Relaxed structures from a DFT study of these cases:
- tris(dimethylamino)silane adsorbed on a full inhibitor layer of (dimethylamino)trimethylsilane (bound by SiMe3(NMe2) → SiC5H14N* + ½ H2; 2.0 per nm²) on bare W(110)
- the reaction SiH(NMe2)3 → SiH(NMe2)2* + NMe2* (SiH(NMe2)3 = tris(dimethylamino)silane) at a full inhibitor layer of (dimethylamino)trimethylsilane (bound by SiMe3(NMe2) → SiC5H14N* + ½ H2; 2.0 per nm²) on bare W(110)
- the reaction SiH(NMe2)3 → Si(NMe2)3* + H* (SiH(NMe2)3 = tris(dimethylamino)silane) at a full inhibitor layer of (dimethylamino)trimethylsilane (bound by SiMe3(NMe2) → SiC5H14N* + ½ H2; 2.0 per nm²) on bare W(110)
- the reaction [C5H14NSi]* + SiH(NMe2)3 → NMe2* + [C5H14NSi]SiH(NMe2)2* (SiH(NMe2)3 = tris(dimethylamino)silane) at a full inhibitor layer of (dimethylamino)trimethylsilane (bound by SiMe3(NMe2) → SiC5H14N* + ½ H2; 2.0 per nm²) on bare W(110)
- tris(dimethylamino)silane adsorbed on a full inhibitor layer of (dimethylamino)trimethylsilane (bound by SiMe3(NMe2) → SiC5H14N* + ½ H2; 2.0 per nm²), less one molecule per cell, on bare W(110)
- the reaction SiH(NMe2)3 → Si(NMe2)3* + H* (SiH(NMe2)3 = tris(dimethylamino)silane) at a full inhibitor layer of (dimethylamino)trimethylsilane (bound by SiMe3(NMe2) → SiC5H14N* + ½ H2; 2.0 per nm²), less one molecule per cell, on bare W(110)

They can include metastable forms and reference structures, such as a clean host or a free molecule. Learned potentials proposed many of the starting structures, and made any amorphous part.

A slab (C16H47N5Si3W84), relaxed in r2SCAN+rVV10 with the first 42 atoms held:
155
Lattice="12.9382 0 0 -5.9863 11.47 0 0 0 25" pbc="T T F"
W 3.862 0.273 6
W 11.586 0.819 6
W 6.373 1.365 6
W 1.159 1.912 6
W 8.883 2.458 6
W 3.669 3.004 6
W -1.545 3.55 6
W 6.179 4.096 6
W 0.965 4.643 6
W 8.69 5.189 6
W 3.476 5.735 6
W -1.738 6.281 6
W 5.986 6.827 6
W 0.772 7.374 6
W 8.497 7.92 6
W 3.283 8.466 6
W -1.931 9.012 6
W 5.793 9.558 6
W 0.579 10.104 6
W -4.635 10.651 6
W 3.09 11.197 6
W 0 0 8.235
W 7.724 0.546 8.235
W 2.51 1.092 8.235
W 10.235 1.639 8.235
W 5.021 2.185 8.235
W -0.193 2.731 8.235
W 7.531 3.277 8.235
W 2.317 3.823 8.235
W 10.042 4.37 8.235
W 4.828 4.916 8.235
W -0.386 5.462 8.235
W 7.338 6.008 8.235
W 2.124 6.554 8.235
W -3.09 7.101 8.235
W 4.635 7.647 8.235
W -0.579 8.193 8.235
W 7.145 8.739 8.235
W 1.931 9.285 8.235
W -3.283 9.832 8.235
W 4.441 10.378 8.235
W -0.772 10.924 8.235
W -1.558 3.558 10.44
W 5.803 9.546 10.443
W 3.872 0.271 10.467
W 11.591 0.825 10.478
W 6.368 1.376 10.466
W 1.175 1.926 10.492
W 8.884 2.458 10.483
W 3.659 2.988 10.484
W 6.184 4.111 10.475
W 0.955 4.632 10.486
W 8.678 5.183 10.487
W 3.466 5.714 10.476
W -1.74 6.266 10.475
W 5.978 6.827 10.466
W 0.779 7.388 10.475
W 8.49 7.902 10.465
W 3.281 8.468 10.479
W -1.93 9.017 10.461
W 0.585 10.11 10.491
W -4.627 10.668 10.461
W 3.073 11.182 10.472
W 10.253 1.619 12.609
W 5.059 2.17 12.607
W 4.825 4.917 12.602
W -0.404 5.471 12.619
W 2.114 6.568 12.603
W -3.09 7.095 12.606
W 4.603 7.657 12.611
W -0.591 8.194 12.618
W 7.131 8.758 12.586
W -3.271 9.805 12.588
W 4.427 10.343 12.616
W -0.747 10.917 12.623
W -5.985 11.469 12.609
W 7.756 0.503 12.671
W 2.517 1.076 12.739
W -0.187 2.687 12.727
W 7.549 3.262 12.667
W 9.987 4.369 12.725
W 7.332 6.062 12.739
W 2.318 3.846 12.792
W 1.887 9.232 12.835
H -1.207 4.131 13.728
C 9.438 0.278 14.312
H 4.242 10.897 14.505
C 8.893 3.785 14.64
H 7.795 3.454 14.695
H 10.027 1.128 14.756
Si 1.059 2.392 14.902
N 2.192 0.938 15.047
N 2.123 3.912 15.093
H -5.565 11.211 15.137
H 9.371 2.967 15.189
H 0.242 4.902 15.246
H 5.263 6.17 15.216
N 7.358 6.225 15.156
H -2.5 7.137 15.208
H 6.549 8.174 15.232
N 1.999 9.379 15.246
H 4.173 1.626 15.34
H 8.322 8.108 15.275
H -4.031 10.324 15.266
H 6.033 0.555 15.415
H 4.17 3.468 15.376
H 6.037 4.598 15.444
H 1.659 5.942 15.411
H 2.928 7.49 15.398
H 11.332 2.909 15.536
H 4.042 8.842 15.493
H -0.105 9.555 15.481
C 7.415 7.624 15.63
H 0.515 7.911 15.581
C -4.55 11.246 15.554
H -2.062 11.376 15.568
C 3.486 0.893 15.746
C 1.249 4.959 15.66
Si 8.784 5.27 15.749
C 6.107 5.657 15.692
Si 2.348 11.112 15.685
C 3.055 8.495 15.804
C 3.363 3.99 15.879
C 0.716 8.948 15.86
H 3.647 5.04 15.958
C -2.693 6.408 16.003
H -1.786 5.804 16.087
C 6.812 0.593 16.17
H 7.1 1.644 16.281
N 0.175 2.323 16.419
C -1.188 2.768 16.533
H -4.639 11.29 16.647
H 7.375 7.669 16.729
H 3.385 1.039 16.83
H 1.188 4.857 16.752
H 6.041 5.786 16.781
H 3.226 3.597 16.895
H -2.828 6.955 16.943
H 3.001 8.461 16.899
H 0.764 9.023 16.956
H 6.429 0.239 17.133
H 11.133 2.038 17.078
H -1.264 3.725 17.077
H 4.4 10.75 17.118
C 3.381 11.114 17.259
H 7.587 3.918 17.512
C 8.396 4.651 17.49
H 9.428 0.677 17.616
H 1.834 1.891 17.637
C 0.793 2.196 17.719
H 9.293 4.161 17.883
H 2.915 10.53 18.058
H 8.144 5.458 18.184
H 0.272 1.445 18.333
H 0.766 3.142 18.285

A slab (C16H47N5Si3W84), relaxed in r2SCAN+rVV10 with the first 42 atoms held:
155
Lattice="12.9382 0 0 -5.9863 11.47 0 0 0 25" pbc="T T F"
W 3.862 0.273 6
W 11.586 0.819 6
W 6.373 1.365 6
W 1.159 1.912 6
W 8.883 2.458 6
W 3.669 3.004 6
W -1.545 3.55 6
W 6.179 4.096 6
W 0.965 4.643 6
W 8.69 5.189 6
W 3.476 5.735 6
W -1.738 6.281 6
W 5.986 6.827 6
W 0.772 7.374 6
W 8.497 7.92 6
W 3.283 8.466 6
W -1.931 9.012 6
W 5.793 9.558 6
W 0.579 10.104 6
W -4.635 10.651 6
W 3.09 11.197 6
W 0 0 8.235
W 7.724 0.546 8.235
W 2.51 1.092 8.235
W 10.235 1.639 8.235
W 5.021 2.185 8.235
W -0.193 2.731 8.235
W 7.531 3.277 8.235
W 2.317 3.823 8.235
W 10.042 4.37 8.235
W 4.828 4.916 8.235
W -0.386 5.462 8.235
W 7.338 6.008 8.235
W 2.124 6.554 8.235
W -3.09 7.101 8.235
W 4.635 7.647 8.235
W -0.579 8.193 8.235
W 7.145 8.739 8.235
W 1.931 9.285 8.235
W -3.283 9.832 8.235
W 4.441 10.378 8.235
W -0.772 10.924 8.235
W 5.804 9.546 10.437
W 3.867 0.269 10.47
W 11.593 0.83 10.477
W 6.368 1.377 10.46
W 1.17 1.925 10.49
W 8.881 2.463 10.483
W 3.666 2.987 10.473
W -1.541 3.547 10.47
W 6.182 4.112 10.474
W 0.943 4.633 10.475
W 8.684 5.182 10.487
W 3.467 5.722 10.469
W -1.747 6.263 10.478
W 5.978 6.827 10.466
W 0.78 7.386 10.477
W 8.491 7.904 10.47
W 3.28 8.471 10.477
W -1.931 9.013 10.462
W 0.584 10.111 10.489
W -4.623 10.67 10.469
W 3.074 11.185 10.468
W 10.253 1.647 12.598
W 5.06 2.184 12.592
W 4.81 4.92 12.612
W -0.428 5.443 12.616
W 2.126 6.561 12.62
W -3.103 7.086 12.62
W 4.595 7.661 12.596
W -0.593 8.2 12.613
W 7.136 8.764 12.594
W -3.271 9.805 12.599
W 4.432 10.347 12.613
W -0.749 10.92 12.618
W -5.966 11.466 12.589
W 7.759 0.511 12.667
W 7.551 3.261 12.667
W 2.327 3.789 12.728
W 9.983 4.384 12.728
W 7.307 6.068 12.736
W 2.527 1.06 12.771
W -0.229 2.686 12.789
W 1.879 9.237 12.813
H 1.371 5.215 13.705
C 9.42 0.264 14.28
H 4.286 10.921 14.462
H 9.967 1.151 14.701
H 7.833 3.416 14.717
C 8.898 3.836 14.664
Si 1.798 2.733 14.943
N 2.492 1.033 15.097
N -0.041 2.699 15.124
H 5.085 5.925 15.136
N 7.18 6.16 15.133
H 9.435 3.056 15.218
H -2.74 7.295 15.178
N 1.896 9.374 15.223
H 4.395 1.955 15.31
H 0.091 4.823 15.319
H 6.185 8.018 15.259
H 7.954 8.135 15.253
H -5.117 11.135 15.268
H 4.381 0.176 15.369
H 12.198 0.706 15.361
H 5.976 4.417 15.402
H 2.455 7.355 15.386
H -0.172 9.833 15.418
H -1.52 4.127 15.524
H 2.958 5.262 15.547
H 0.22 8.109 15.452
H 3.81 8.484 15.454
H -3.523 10.44 15.462
H 6.387 0.976 15.579
C 5.962 5.484 15.633
C 7.108 7.554 15.627
C 3.849 1.082 15.675
C -0.461 3.978 15.737
Si 2.447 11.044 15.705
C -4.136 11.322 15.695
Si 8.666 5.328 15.753
C 2.782 8.32 15.778
C 0.548 9.101 15.783
C -0.73 1.652 15.897
C -2.936 6.612 16.015
H 11.169 1.959 16.051
H -1.984 6.129 16.245
C 7.089 0.68 16.354
N 2.352 3.478 16.43
C 2.712 4.869 16.535
H 7.585 1.587 16.716
H 5.853 5.624 16.716
H 7.1 7.583 16.727
H 3.811 1.129 16.771
H -0.298 3.966 16.822
H -4.208 11.414 16.787
H -0.279 1.519 16.888
H -3.214 7.224 16.881
H 2.733 8.296 16.875
H 0.572 9.115 16.882
H 4.549 10.305 16.887
H 1.898 5.483 16.961
H 6.557 0.231 17.196
H 3.586 4.995 17.191
C 3.638 10.848 17.15
H 9.917 0.376 17.488
H 7.55 3.925 17.526
C 8.312 4.707 17.5
H 1.822 1.849 17.652
C 2.101 2.9 17.731
H 9.235 4.278 17.906
H 3.178 10.342 18.004
H 8.004 5.504 18.182
H 1.293 3.42 18.273
H 2.997 2.961 18.365

A slab (C16H47N5Si3W84), relaxed in r2SCAN+rVV10 with the first 42 atoms held:
155
Lattice="12.9382 0 0 -5.9863 11.47 0 0 0 25" pbc="T T F"
W 3.862 0.273 6
W 11.586 0.819 6
W 6.373 1.365 6
W 1.159 1.912 6
W 8.883 2.458 6
W 3.669 3.004 6
W -1.545 3.55 6
W 6.179 4.096 6
W 0.965 4.643 6
W 8.69 5.189 6
W 3.476 5.735 6
W -1.738 6.281 6
W 5.986 6.827 6
W 0.772 7.374 6
W 8.497 7.92 6
W 3.283 8.466 6
W -1.931 9.012 6
W 5.793 9.558 6
W 0.579 10.104 6
W -4.635 10.651 6
W 3.09 11.197 6
W 0 0 8.235
W 7.724 0.546 8.235
W 2.51 1.092 8.235
W 10.235 1.639 8.235
W 5.021 2.185 8.235
W -0.193 2.731 8.235
W 7.531 3.277 8.235
W 2.317 3.823 8.235
W 10.042 4.37 8.235
W 4.828 4.916 8.235
W -0.386 5.462 8.235
W 7.338 6.008 8.235
W 2.124 6.554 8.235
W -3.09 7.101 8.235
W 4.635 7.647 8.235
W -0.579 8.193 8.235
W 7.145 8.739 8.235
W 1.931 9.285 8.235
W -3.283 9.832 8.235
W 4.441 10.378 8.235
W -0.772 10.924 8.235
W 5.804 9.546 10.442
W 3.866 0.27 10.481
W 11.583 0.816 10.467
W 6.366 1.378 10.465
W 1.158 1.912 10.474
W 8.882 2.458 10.484
W 3.665 2.994 10.476
W -1.538 3.551 10.467
W 6.185 4.113 10.474
W 0.961 4.641 10.471
W 8.687 5.182 10.489
W 3.474 5.73 10.462
W -1.744 6.269 10.471
W 5.982 6.827 10.471
W 0.777 7.387 10.481
W 8.49 7.908 10.477
W 3.28 8.467 10.48
W -1.934 9.019 10.466
W 0.58 10.11 10.49
W -4.625 10.668 10.479
W 3.071 11.182 10.47
W 0.027 0.005 12.609
W 10.254 1.633 12.595
W 5.068 2.179 12.609
W 2.311 3.841 12.616
W 4.805 4.914 12.61
W -0.405 5.453 12.624
W 2.117 6.539 12.625
W -3.096 7.086 12.612
W 4.598 7.659 12.604
W -0.597 8.188 12.616
W 7.13 8.76 12.602
W -3.276 9.83 12.633
W 4.44 10.347 12.616
W -0.756 10.923 12.631
W 7.756 0.501 12.67
W -0.212 2.731 12.655
W 7.558 3.256 12.665
W 9.997 4.377 12.726
W 7.316 6.057 12.746
W 2.499 1.111 12.757
W 1.884 9.222 12.809
C 9.413 0.252 14.306
H 4.238 10.889 14.503
H 2.769 1.516 14.628
C 8.945 3.76 14.641
H 7.899 3.297 14.708
H 9.953 1.109 14.786
H -0.468 3.118 14.875
N 7.251 6.106 15.136
H 9.527 3 15.178
H 5.148 5.894 15.172
H -2.656 7.195 15.225
N 1.916 9.288 15.193
H -3.519 9.691 15.195
H -0.592 1.362 15.265
H 6.295 7.977 15.325
H 8.064 8.054 15.313
H 6.048 4.38 15.354
H 2.649 7.321 15.41
H 3.902 8.569 15.43
H -0.188 9.555 15.372
H 5.964 0.523 15.497
H 4.207 3.152 15.495
H 0.37 7.881 15.483
C 6.033 5.431 15.634
Si 2.309 11.011 15.643
C -0.412 2.347 15.694
Si 8.728 5.237 15.742
C 7.21 7.483 15.673
C 2.892 8.327 15.768
C 0.597 8.913 15.769
H 6.865 10.388 15.79
H -1.86 5.861 16.027
C -2.795 6.43 15.998
Si 2.15 1.362 16.061
H -2.287 10.595 16.095
C 6.8 0.5 16.195
H 1.131 4.508 16.151
C -3.297 10.188 16.164
H 7.136 1.534 16.326
N 0.838 2.418 16.39
H -1.254 2.604 16.356
N -4.243 11.231 16.478
C 4.346 2.936 16.56
H 5.406 2.718 16.726
H 5.948 5.525 16.724
C -5.591 10.756 16.712
H 7.207 7.475 16.773
C 1.063 3.746 16.943
H 2.854 8.339 16.864
H 0.617 8.982 16.867
H -3.315 9.411 16.939
N 3.528 1.818 16.96
H -2.92 6.939 16.961
H 4.353 10.475 17.017
H 12.723 0.083 17.135
H 4.108 3.853 17.124
H 6.461 0.134 17.17
C 3.392 10.966 17.184
H 7.372 9.931 17.434
H 9.581 0.529 17.485
H 1.977 3.768 17.533
H 7.602 3.822 17.504
C 8.363 4.605 17.483
H 0.227 4.013 17.6
H 9.286 4.176 17.887
H 2.901 10.475 18.029
H 8.054 5.398 18.171
C 3.693 1.453 18.352
H 3.084 0.581 18.587
H 4.743 1.213 18.559
H 3.404 2.271 19.03

A slab (C16H47N5Si3W84), relaxed in r2SCAN+rVV10 with the first 42 atoms held:
155
Lattice="12.9382 0 0 -5.9863 11.47 0 0 0 25" pbc="T T F"
W 3.862 0.273 6
W 11.586 0.819 6
W 6.373 1.365 6
W 1.159 1.912 6
W 8.883 2.458 6
W 3.669 3.004 6
W -1.545 3.55 6
W 6.179 4.096 6
W 0.965 4.643 6
W 8.69 5.189 6
W 3.476 5.735 6
W -1.738 6.281 6
W 5.986 6.827 6
W 0.772 7.374 6
W 8.497 7.92 6
W 3.283 8.466 6
W -1.931 9.012 6
W 5.793 9.558 6
W 0.579 10.104 6
W -4.635 10.651 6
W 3.09 11.197 6
W 0 0 8.235
W 7.724 0.546 8.235
W 2.51 1.092 8.235
W 10.235 1.639 8.235
W 5.021 2.185 8.235
W -0.193 2.731 8.235
W 7.531 3.277 8.235
W 2.317 3.823 8.235
W 10.042 4.37 8.235
W 4.828 4.916 8.235
W -0.386 5.462 8.235
W 7.338 6.008 8.235
W 2.124 6.554 8.235
W -3.09 7.101 8.235
W 4.635 7.647 8.235
W -0.579 8.193 8.235
W 7.145 8.739 8.235
W 1.931 9.285 8.235
W -3.283 9.832 8.235
W 4.441 10.378 8.235
W -0.772 10.924 8.235
W 5.806 9.548 10.449
W 3.868 0.273 10.473
W 11.582 0.813 10.467
W 6.368 1.379 10.47
W 1.167 1.921 10.467
W 8.885 2.459 10.49
W 3.673 3.008 10.47
W -1.539 3.549 10.467
W 6.186 4.11 10.478
W 0.962 4.648 10.472
W 8.688 5.184 10.489
W 3.464 5.716 10.478
W -1.743 6.268 10.478
W 5.978 6.826 10.468
W 0.778 7.385 10.48
W 8.491 7.907 10.477
W 3.28 8.467 10.478
W -1.933 9.017 10.466
W 0.585 10.111 10.491
W -4.633 10.656 10.46
W 3.074 11.185 10.475
W 0.03 0.015 12.623
W 2.537 1.072 12.603
W 10.262 1.637 12.623
W 5.057 2.179 12.631
W -0.222 2.729 12.607
W 4.793 4.907 12.613
W -0.406 5.453 12.629
W 2.114 6.533 12.62
W -3.1 7.101 12.628
W 4.594 7.659 12.602
W -0.6 8.19 12.616
W 7.136 8.766 12.6
W -3.274 9.824 12.624
W 4.43 10.346 12.613
W -0.754 10.925 12.631
W 7.767 0.512 12.68
W 7.553 3.258 12.668
W 2.303 3.797 12.741
W 10 4.377 12.733
W 7.304 6.063 12.731
W 1.882 9.23 12.806
C 9.432 0.258 14.318
H 4.25 10.88 14.495
H 1.812 3.196 14.588
H 7.881 3.395 14.717
C 8.935 3.838 14.652
H 10 1.108 14.787
H 12.444 0.305 15.083
N 7.214 6.164 15.127
H -2.83 7.41 15.104
H 9.503 3.081 15.208
H 5.125 5.844 15.163
N 1.906 9.333 15.202
H 4.843 2.245 15.324
H 6.171 7.988 15.305
H 7.933 8.162 15.252
H 1.246 0.123 15.382
H 6.106 4.385 15.38
H 2.599 7.346 15.379
H 0.278 8.007 15.434
H 3.87 8.566 15.441
H -0.18 9.709 15.416
H 6.045 0.514 15.582
C 6.034 5.44 15.637
C 7.116 7.549 15.64
Si 8.724 5.35 15.714
Si 2.366 11.031 15.682
C 0.303 0.413 15.849
H 4.104 3.761 15.826
H -0.302 4.674 15.781
H 0.875 5.974 15.753
C 2.853 8.338 15.764
C 0.572 9.006 15.77
H -1.903 6.173 15.923
C -2.883 6.646 15.895
Si 1.673 2.809 16.115
C 4.341 2.752 16.168
H 3.676 0.049 16.34
C 6.895 0.553 16.26
H 7.211 1.6 16.32
N 0.357 1.759 16.372
H 11.23 2.21 16.36
C 0.429 5.206 16.399
N 3.133 2.083 16.576
H 7.029 11.162 16.649
H 5.937 5.549 16.726
H 7.14 7.563 16.741
H -3.038 7.181 16.84
N 1.416 4.287 16.924
H 2.802 8.322 16.86
H 0.605 9.015 16.87
H 5.056 2.815 16.999
H 4.443 10.469 17.008
C 3.324 0.751 17.11
C -0.858 2.149 17.056
H -0.105 5.704 17.22
H 3.002 5.664 17.244
C 3.467 10.918 17.205
H 6.589 0.233 17.261
H 2.39 0.374 17.524
H -0.732 3.116 17.54
H 7.712 3.933 17.539
C 8.433 4.752 17.481
H 9.623 0.467 17.564
H 11.831 1.409 17.826
C 2.399 4.917 17.781
H 4.07 0.777 17.913
H 9.385 4.375 17.87
H 2.992 10.365 18.02
H 3.07 4.167 18.198
H 8.104 5.546 18.157
H 1.898 5.43 18.611

A slab (C16H47N5Si3W84), relaxed in r2SCAN+rVV10 with the first 42 atoms held:
155
Lattice="12.9382 0 0 -5.9863 11.47 0 0 0 25" pbc="T T F"
W 3.862 0.273 6
W 11.586 0.819 6
W 6.373 1.365 6
W 1.159 1.912 6
W 8.883 2.458 6
W 3.669 3.004 6
W -1.545 3.55 6
W 6.179 4.096 6
W 0.965 4.643 6
W 8.69 5.189 6
W 3.476 5.735 6
W -1.738 6.281 6
W 5.986 6.827 6
W 0.772 7.374 6
W 8.497 7.92 6
W 3.283 8.466 6
W -1.931 9.012 6
W 5.793 9.558 6
W 0.579 10.104 6
W -4.635 10.651 6
W 3.09 11.197 6
W 0 0 8.235
W 7.724 0.546 8.235
W 2.51 1.092 8.235
W 10.235 1.639 8.235
W 5.021 2.185 8.235
W -0.193 2.731 8.235
W 7.531 3.277 8.235
W 2.317 3.823 8.235
W 10.042 4.37 8.235
W 4.828 4.916 8.235
W -0.386 5.462 8.235
W 7.338 6.008 8.235
W 2.124 6.554 8.235
W -3.09 7.101 8.235
W 4.635 7.647 8.235
W -0.579 8.193 8.235
W 7.145 8.739 8.235
W 1.931 9.285 8.235
W -3.283 9.832 8.235
W 4.441 10.378 8.235
W -0.772 10.924 8.235
W 5.804 9.546 10.443
W 3.865 0.27 10.481
W 11.583 0.816 10.467
W 6.365 1.378 10.464
W 1.158 1.913 10.473
W 8.882 2.458 10.484
W 3.664 2.993 10.475
W -1.538 3.551 10.466
W 6.185 4.113 10.474
W 0.961 4.641 10.47
W 8.686 5.182 10.488
W 3.474 5.73 10.462
W -1.744 6.269 10.47
W 5.982 6.827 10.471
W 0.777 7.387 10.481
W 8.489 7.908 10.477
W 3.28 8.467 10.48
W -1.935 9.019 10.466
W 0.58 10.11 10.491
W -4.625 10.667 10.48
W 3.071 11.182 10.471
W 0.027 0.006 12.61
W 10.254 1.632 12.596
W 5.067 2.179 12.607
W 2.31 3.84 12.617
W 4.805 4.914 12.61
W -0.404 5.453 12.623
W 2.118 6.539 12.626
W -3.096 7.085 12.611
W 4.598 7.658 12.606
W -0.596 8.188 12.616
W 7.13 8.759 12.604
W -3.276 9.829 12.633
W 4.441 10.347 12.617
W -0.756 10.923 12.63
W 7.758 0.5 12.669
W -0.212 2.73 12.653
W 7.559 3.253 12.663
W 9.999 4.377 12.723
W 7.318 6.055 12.747
W 2.5 1.111 12.757
W 1.884 9.221 12.811
C 9.412 0.251 14.308
H 4.232 10.886 14.507
H 2.773 1.484 14.639
C 8.959 3.751 14.637
H 7.911 3.291 14.706
H 9.953 1.106 14.789
H -0.513 3.038 14.892
N 7.259 6.089 15.139
H 9.539 2.989 15.174
H 5.158 5.854 15.182
H -2.643 7.193 15.221
N 1.924 9.289 15.194
H -3.515 9.669 15.189
H -0.599 1.287 15.298
H 6.288 7.95 15.342
H 8.055 8.043 15.321
H 6.074 4.35 15.355
H 2.677 7.329 15.418
H 3.918 8.589 15.419
H -0.183 9.531 15.383
H 5.941 0.499 15.488
H 4.254 3.097 15.491
H 0.396 7.863 15.487
C 6.05 5.399 15.639
Si 2.299 11.016 15.643
C -0.434 2.278 15.718
Si 8.745 5.229 15.737
C 7.208 7.462 15.683
C 2.914 8.339 15.767
C 0.612 8.896 15.775
H 6.872 10.344 15.844
H -1.845 5.857 16.021
C -2.781 6.425 15.992
Si 2.148 1.343 16.068
H 1.075 4.471 16.134
H -2.274 10.596 16.055
C 6.781 0.498 16.183
C -3.277 10.175 16.151
H 7.105 1.539 16.288
N 0.822 2.379 16.399
H -1.273 2.525 16.389
N -4.229 11.207 16.481
C 4.339 2.93 16.57
H 5.967 5.488 16.73
H 5.391 2.735 16.804
H 7.212 7.449 16.783
C -5.564 10.719 16.752
C 1.029 3.718 16.935
H 2.883 8.359 16.863
H 0.636 8.963 16.873
H -3.263 9.401 16.93
N 3.518 1.814 16.973
H -2.907 6.93 16.957
H 4.345 10.515 17.031
H 4.058 3.867 17.077
H 12.752 0.041 17.187
H 6.449 0.15 17.167
C 3.374 10.989 17.191
H 9.545 0.557 17.488
H 1.948 3.763 17.514
H 7.64 3.803 17.505
C 8.396 4.592 17.48
H 7.424 9.896 17.475
H 0.194 3.977 17.598
H 9.325 4.168 17.875
H 2.886 10.495 18.035
H 8.088 5.38 18.172
C 3.641 1.49 18.38
H 3.036 0.615 18.619
H 4.687 1.272 18.628
H 3.318 2.321 19.027

A slab (C16H47N5Si3W84), relaxed in r2SCAN+rVV10 with the first 42 atoms held:
155
Lattice="12.9382 0 0 -5.9863 11.47 0 0 0 25" pbc="T T F"
W 3.862 0.273 6
W 11.586 0.819 6
W 6.373 1.365 6
W 1.159 1.912 6
W 8.883 2.458 6
W 3.669 3.004 6
W -1.545 3.55 6
W 6.179 4.096 6
W 0.965 4.643 6
W 8.69 5.189 6
W 3.476 5.735 6
W -1.738 6.281 6
W 5.986 6.827 6
W 0.772 7.374 6
W 8.497 7.92 6
W 3.283 8.466 6
W -1.931 9.012 6
W 5.793 9.558 6
W 0.579 10.104 6
W -4.635 10.651 6
W 3.09 11.197 6
W 0 0 8.235
W 7.724 0.546 8.235
W 2.51 1.092 8.235
W 10.235 1.639 8.235
W 5.021 2.185 8.235
W -0.193 2.731 8.235
W 7.531 3.277 8.235
W 2.317 3.823 8.235
W 10.042 4.37 8.235
W 4.828 4.916 8.235
W -0.386 5.462 8.235
W 7.338 6.008 8.235
W 2.124 6.554 8.235
W -3.09 7.101 8.235
W 4.635 7.647 8.235
W -0.579 8.193 8.235
W 7.145 8.739 8.235
W 1.931 9.285 8.235
W -3.283 9.832 8.235
W 4.441 10.378 8.235
W -0.772 10.924 8.235
W -1.557 3.558 10.44
W 5.803 9.546 10.444
W 3.872 0.272 10.466
W 11.591 0.825 10.477
W 6.368 1.377 10.466
W 1.175 1.926 10.491
W 8.884 2.459 10.482
W 3.659 2.988 10.483
W 6.184 4.111 10.475
W 0.954 4.631 10.487
W 8.678 5.184 10.486
W 3.466 5.714 10.476
W -1.74 6.266 10.475
W 5.978 6.827 10.467
W 0.779 7.389 10.475
W 8.49 7.902 10.466
W 3.281 8.468 10.48
W -1.93 9.017 10.46
W 0.585 10.11 10.491
W -4.627 10.668 10.461
W 3.073 11.182 10.472
W 10.252 1.619 12.606
W 5.06 2.171 12.607
W 4.824 4.916 12.602
W -0.405 5.472 12.62
W 2.113 6.57 12.602
W -3.09 7.095 12.608
W 4.603 7.657 12.611
W -0.591 8.194 12.618
W 7.131 8.758 12.588
W -3.272 9.805 12.587
W 4.427 10.342 12.617
W -0.747 10.919 12.622
W -5.984 11.468 12.609
W 7.756 0.505 12.672
W 2.516 1.076 12.737
W -0.187 2.685 12.73
W 7.55 3.263 12.667
W 9.988 4.369 12.725
W 7.333 6.062 12.739
W 2.317 3.848 12.791
W 1.886 9.232 12.836
H -1.207 4.127 13.725
C 9.44 0.28 14.311
H 4.245 10.898 14.505
C 8.899 3.79 14.644
H 7.804 3.453 14.7
H 10.028 1.131 14.753
Si 1.063 2.395 14.904
N 2.205 0.948 15.044
N 2.117 3.92 15.094
H -5.54 11.205 15.148
H 9.382 2.973 15.19
H 0.227 4.893 15.242
H 5.264 6.157 15.217
N 7.358 6.226 15.156
H -2.482 7.131 15.191
H 6.542 8.171 15.23
N 1.993 9.386 15.249
H 4.184 1.65 15.312
H 8.315 8.113 15.279
H -3.998 10.332 15.267
H 6.056 0.6 15.427
H 4.167 3.493 15.378
H 1.632 5.949 15.4
H 2.909 7.49 15.399
H 11.336 2.897 15.545
H 6.047 4.59 15.451
H 4.032 8.834 15.501
H -0.109 9.584 15.481
C 7.408 7.625 15.631
H 0.494 7.932 15.579
C -4.524 11.25 15.559
H -2.039 11.401 15.562
C 3.505 0.917 15.733
C 1.234 4.962 15.656
Si 8.788 5.278 15.75
C 6.111 5.651 15.694
Si 2.356 11.116 15.69
C 3.042 8.493 15.808
C 3.355 4.009 15.881
C 0.706 8.966 15.86
H 3.632 5.063 15.958
C -2.692 6.419 15.999
H -1.788 5.814 16.112
C 6.832 0.611 16.186
H 7.139 1.654 16.317
N 0.183 2.319 16.424
C -1.181 2.76 16.541
H 1.174 4.866 16.748
H 7.363 7.67 16.73
H -4.604 11.295 16.652
H 3.413 1.076 16.816
H 6.044 5.784 16.783
H 3.221 3.617 16.897
H -2.839 6.988 16.924
H 2.984 8.456 16.903
H 0.752 9.038 16.956
H 6.439 0.248 17.142
H 11.144 2.03 17.089
H -1.258 3.719 17.083
H 4.418 10.746 17.107
C 3.399 11.108 17.258
H 7.602 3.929 17.521
C 8.408 4.665 17.494
H 9.449 0.668 17.621
H 1.845 1.889 17.64
C 0.804 2.194 17.723
H 9.308 4.18 17.886
H 2.939 10.518 18.055
H 8.153 5.474 18.185
H 0.285 1.444 18.339
H 0.777 3.142 18.287
